Relaxed structures from a DFT study of one Mn atom on free-standing pristine graphene, at 6% biaxial tension

They can include metastable forms and reference structures, such as a clean host or a free molecule. Learned potentials proposed many of the starting structures, and made any amorphous part.

A slab (C72Mn, net moment 1 μB), relaxed in r2SCAN+rVV10:
73
Lattice="15.6122 0 0 -7.8061 13.5206 0 0 0 14" pbc="T T F"
C 1.313 0.76 5.992
C 3.909 0.754 6.003
C 6.506 0.751 6.002
C 9.104 0.75 6.004
C 11.701 0.753 6.006
C 14.298 0.758 5.996
C -0.001 1.518 5.993
C 2.613 1.51 6.003
C 5.205 1.504 6.002
C 7.805 1.503 6.003
C 10.404 1.504 6.005
C 12.997 1.51 6.007
C -0.001 3.019 6.004
C 2.606 3.011 6.003
C 5.205 3.006 6.002
C 7.805 3.005 6.003
C 10.406 3.006 6.005
C 13.004 3.01 6.006
C -1.304 3.764 6.005
C 1.302 3.764 6.003
C 3.904 3.759 6.003
C 6.504 3.757 6.003
C 9.105 3.757 6.004
C 11.705 3.758 6.006
C -1.302 5.261 6.005
C 1.301 5.262 6.004
C 3.903 5.261 6.003
C 6.504 5.258 6.003
C 9.106 5.258 6.005
C 11.708 5.261 6.005
C -2.605 6.011 6.005
C -0.001 6.012 6.004
C 2.603 6.011 6.003
C 5.202 6.01 6.003
C 7.804 6.009 6.004
C 10.407 6.01 6.005
C -2.603 7.511 6.004
C -0.001 7.512 6.003
C 2.601 7.511 6.003
C 5.201 7.51 6.004
C 7.805 7.509 6.005
C 10.409 7.51 6.005
C -3.904 8.26 6.004
C -1.302 8.263 6.003
C 1.299 8.263 6.003
C 3.901 8.26 6.004
C 6.503 8.259 6.005
C 9.106 8.26 6.005
C -3.902 9.763 6.004
C -1.301 9.764 6.003
C 1.299 9.764 6.003
C 3.899 9.763 6.004
C 6.502 9.758 6.005
C 9.107 9.757 6.005
C -5.2 10.511 6.005
C -2.602 10.515 6.003
C -0.002 10.516 6.003
C 2.599 10.515 6.004
C 5.197 10.51 6.005
C 7.804 10.502 6.005
C -5.193 12.011 6.005
C -2.6 12.017 6.003
C -0.001 12.018 6.003
C 2.598 12.017 6.004
C 5.191 12.011 6.005
C 7.804 12.003 5.993
C -6.494 12.763 5.995
C -3.898 12.768 6.003
C -1.3 12.771 6.002
C 1.297 12.77 6.004
C 3.895 12.767 6.005
C 6.491 12.761 5.994
Mn 0 0 8.008

A slab (C72Mn, net moment 3 μB), relaxed in r2SCAN+rVV10:
73
Lattice="15.6122 0 0 -7.8061 13.5206 0 0 0 14" pbc="T T F"
C 1.33 0.734 6.009
C 3.923 0.74 6.008
C 6.522 0.741 6.007
C 9.121 0.74 6.008
C 11.714 0.733 6.007
C 14.327 0.725 5.996
C 0.029 1.485 5.997
C 2.625 1.49 6.009
C 5.223 1.493 6.008
C 7.82 1.493 6.007
C 10.417 1.49 6.008
C 13.014 1.484 5.995
C 0.03 3.002 5.995
C 2.626 2.997 6.008
C 5.223 2.993 6.008
C 7.82 2.993 6.008
C 10.418 2.996 6.008
C 13.014 3.002 5.996
C 3.922 3.747 6.008
C 6.521 3.746 6.007
C 9.121 3.747 6.008
C -1.284 3.761 5.995
C 1.33 3.753 6.007
C 11.713 3.753 6.008
C 3.921 5.249 6.008
C 6.522 5.248 6.007
C 9.122 5.248 6.008
C -1.284 5.262 6.007
C 1.323 5.253 6.007
C 11.721 5.253 6.008
C -2.587 6.007 6.007
C 0.019 6.007 6.007
C 2.621 6.001 6.008
C 5.221 6 6.007
C 7.821 6 6.007
C 10.422 6.001 6.008
C -2.586 7.504 6.008
C 0.018 7.505 6.007
C 2.619 7.504 6.007
C 5.221 7.501 6.007
C 7.823 7.501 6.007
C 10.424 7.504 6.008
C -3.889 8.254 6.008
C -1.284 8.255 6.007
C 1.319 8.254 6.007
C 3.919 8.253 6.007
C 6.521 8.252 6.007
C 9.123 8.252 6.008
C -3.886 9.754 6.008
C -1.284 9.755 6.007
C 1.318 9.754 6.007
C 3.918 9.753 6.007
C 6.521 9.752 6.008
C 9.126 9.753 6.008
C -5.187 10.503 6.008
C -2.585 10.506 6.007
C 0.016 10.506 6.007
C 2.618 10.503 6.007
C 5.22 10.502 6.008
C 7.823 10.503 6.008
C -5.185 12.006 6.009
C -2.584 12.007 6.008
C 0.016 12.007 6.007
C 2.616 12.005 6.008
C 5.218 12 6.008
C 7.824 12 6.008
C 6.521 12.745 6.007
C -6.484 12.754 6.009
C -3.885 12.758 6.008
C -1.285 12.759 6.007
C 1.316 12.758 6.007
C 3.914 12.753 6.007
Mn -1.286 2.249 8.005

A slab (C72Mn, net moment 3 μB), relaxed in r2SCAN+rVV10:
73
Lattice="15.6122 0 0 -7.8061 13.5206 0 0 0 14" pbc="T T F"
C 1.29 0.721 5.994
C 3.905 0.729 6.008
C 6.498 0.734 6.01
C 9.097 0.736 6.01
C 11.697 0.735 6.01
C 14.289 0.728 6.007
C -0.023 1.479 5.994
C 2.604 1.48 5.996
C 5.201 1.485 6.008
C 7.798 1.488 6.01
C 10.395 1.488 6.01
C 12.993 1.485 6.008
C -0.023 2.996 5.995
C 2.605 2.997 5.993
C 5.201 2.991 6.008
C 7.799 2.988 6.01
C 10.396 2.988 6.01
C 12.993 2.991 6.008
C -1.324 3.748 6.007
C 3.905 3.748 6.006
C 6.497 3.742 6.009
C 9.097 3.74 6.01
C 11.696 3.742 6.009
C 1.291 3.756 5.993
C -1.316 5.248 6.008
C 3.898 5.248 6.007
C 6.497 5.244 6.009
C 9.097 5.243 6.01
C 11.698 5.243 6.01
C 1.291 5.257 6.006
C -2.615 5.996 6.009
C -0.012 6.001 6.007
C 2.594 6.001 6.007
C 5.196 5.996 6.008
C 7.796 5.995 6.01
C 10.397 5.995 6.01
C -2.613 7.498 6.01
C -0.01 7.499 6.009
C 2.593 7.499 6.009
C 5.195 7.499 6.009
C 7.796 7.496 6.01
C 10.398 7.496 6.01
C -3.914 8.247 6.01
C -1.313 8.249 6.01
C 1.291 8.25 6.009
C 3.895 8.249 6.009
C 6.494 8.247 6.01
C 9.096 8.246 6.01
C -3.911 9.748 6.01
C -1.311 9.749 6.01
C 3.893 9.749 6.01
C 6.493 9.748 6.01
C 9.097 9.747 6.01
C 1.291 9.75 6.01
C -5.214 10.498 6.01
C -2.612 10.498 6.01
C -0.01 10.501 6.01
C 2.592 10.501 6.01
C 5.193 10.498 6.01
C 7.795 10.497 6.01
C -5.213 11.995 6.008
C -2.61 12.001 6.01
C -0.009 12.002 6.01
C 2.591 12.002 6.01
C 5.191 12 6.01
C 7.794 11.995 6.008
C -6.516 12.74 6.007
C -3.908 12.749 6.009
C 6.489 12.748 6.008
C -1.31 12.753 6.01
C 1.291 12.754 6.01
C 3.891 12.753 6.01
Mn 1.292 2.24 8.007

A slab (C72Mn, net moment 1 μB), relaxed in r2SCAN+rVV10:
73
Lattice="15.6122 0 0 -7.8061 13.5206 0 0 0 14" pbc="T T F"
Mn 0.001 0.003 6.809
C 13.828 0.659 7.03
C 1.461 1.22 7.036
C 0.324 1.876 7.036
C 8.13 11.65 7.03
C -6.346 12.306 7.031
C 6.022 12.867 7.03
C 12.785 1.568 7.129
C 2.769 1.669 7.133
C 0.059 3.234 7.132
C 6.498 9.691 7.15
C 7.864 10.292 7.129
C 5.142 10.474 7.15
C -5.037 11.857 7.13
C 4.979 11.958 7.128
C 3.974 0.786 7.152
C 6.503 0.756 7.184
C 9.027 0.758 7.19
C 11.532 0.773 7.17
C 5.235 1.521 7.177
C 7.772 1.512 7.188
C 10.293 1.518 7.187
C 5.236 3.048 7.185
C 7.795 3.014 7.188
C 10.358 3.014 7.184
C 12.948 3.053 7.151
C 2.707 3.152 7.173
C -1.309 3.836 7.151
C 6.515 3.777 7.188
C 9.086 3.758 7.188
C 11.68 3.777 7.176
C 1.374 3.922 7.173
C 3.972 3.853 7.188
C 9.107 5.247 7.188
C -1.302 5.295 7.177
C 3.946 5.329 7.191
C 6.517 5.267 7.188
C 11.709 5.258 7.184
C 1.348 5.367 7.188
C -2.599 6.011 7.184
C 5.227 6.038 7.188
C 7.817 5.994 7.187
C 10.419 5.979 7.188
C 0.02 6.059 7.184
C 2.639 6.083 7.191
C 10.445 7.443 7.19
C -2.579 7.488 7.188
C 0.011 7.532 7.188
C 2.614 7.547 7.188
C 5.207 7.516 7.183
C 7.826 7.467 7.183
C -3.86 8.198 7.191
C 6.504 8.231 7.176
C 9.154 8.159 7.186
C -1.289 8.259 7.188
C 1.301 8.279 7.188
C 3.903 8.268 7.183
C 9.18 9.604 7.17
C -3.834 9.674 7.187
C -1.29 9.749 7.188
C 3.874 9.749 7.176
C 1.28 9.768 7.187
C -5.099 10.374 7.17
C -2.571 10.478 7.184
C -0.011 10.512 7.188
C 2.552 10.512 7.183
C -2.571 12.005 7.177
C -0.034 12.014 7.188
C 2.487 12.008 7.186
C -3.832 12.741 7.151
C -1.303 12.771 7.184
C 1.221 12.769 7.19
C 3.726 12.754 7.17
